Relaxed crystal structures

Cr2O(PO4) (C2/c), relaxed in r2SCAN+U:
{"group": "C2/c", "cell": {"a": 7.379, "b": 8.051, "c": 7.156, "beta": 122.62}, "sites": [["Cr", "4a", 0, 0, 0], ["Cr", "4d", 0.25, 0.25, 0.5], ["P", "4e", 0, 0.6523, 0.25], ["O", "4e", 0, 0.1139, 0.25], ["O", "8f", 0.9381, 0.2304, 0.8783], ["O", "8f", 0.6926, 0.9592, 0.8956]]}
